Relaxed crystal structures

Cd2Ru2O7 (Fd-3m), relaxed in HSE06:
{"group": "Fd-3m", "origin": 2, "cell": {"a": 10.114}, "sites": [["Cd", "16c", 0, 0, 0], ["Ru", "16d", 0.5, 0.5, 0.5], ["O", "8a", 0.125, 0.125, 0.125], ["O", "48f", 0.4317, 0.125, 0.125]]}

Ca2Os2O7 (C2), relaxed in r2SCAN:
{"group": "C2", "cell": {"a": 12.497, "b": 7.222, "c": 17.89, "beta": 90.03}, "sites": [["Ca", "2a", 0, 0, 0], ["Ca", "2b", 0, 0.0293, 0.5], ["Ca", "4c", 0.0722, 0.2845, 0.6649], ["Ca", "4c", 0.0771, 0.7762, 0.6658], ["Ca", "4c", 0.0783, 0.7421, 0.1682], ["Ca", "4c", 0.1775, 0.5199, 0.3283], ["Ca", "4c", 0.246, 0.2521, 0.9932], ["Os", "2a", 0, 0.5277, 0], ["Os", "2b", 0, 0.5288, 0.5], ["Os", "4c", 0.0864, 0.2626, 0.1647], ["Os", "4c", 0.1634, 0.0126, 0.8333], ["Os", "4c", 0.1631, 0.0136, 0.3335], ["Os", "4c", 0.1655, 0.5121, 0.8311], ["Os", "4c", 0.249, 0.277, 0.498], ["O", "4c", 0.0138, 0.0648, 0.85], ["O", "4c", 0.0198, 0.5265, 0.3914], ["O", "4c", 0.0219, 0.4401, 0.7994], ["O", "4c", 0.0271, 0.029, 0.3815], ["O", "4c", 0.0708, 0.3259, 0.0586], ["O", "4c", 0.0756, 0.7262, 0.0482], ["O", "4c", 0.0973, 0.317, 0.5173], ["O", "4c", 0.1009, 0.7272, 0.518], ["O", "4c", 0.1017, 0.2176, 0.2725], ["O", "4c", 0.102, 0.8065, 0.2837], ["O", "4c", 0.1129, 0.7618, 0.8149], ["O", "4c", 0.128, 0.5168, 0.9373], ["O", "4c", 0.1538, 0.0439, 0.7248], ["O", "4c", 0.1743, 0.9842, 0.9426], ["O", "4c", 0.1828, 0.4706, 0.1847], ["O", "4c", 0.1976, 0.0984, 0.1394], ["O", "4c", 0.2, 0.5098, 0.7245], ["O", "4c", 0.2154, 0.2636, 0.8495], ["O", "4c", 0.2208, 0.0272, 0.5291], ["O", "4c", 0.2311, 0.2313, 0.3892], ["O", "4c", 0.2317, 0.8313, 0.3966]]}
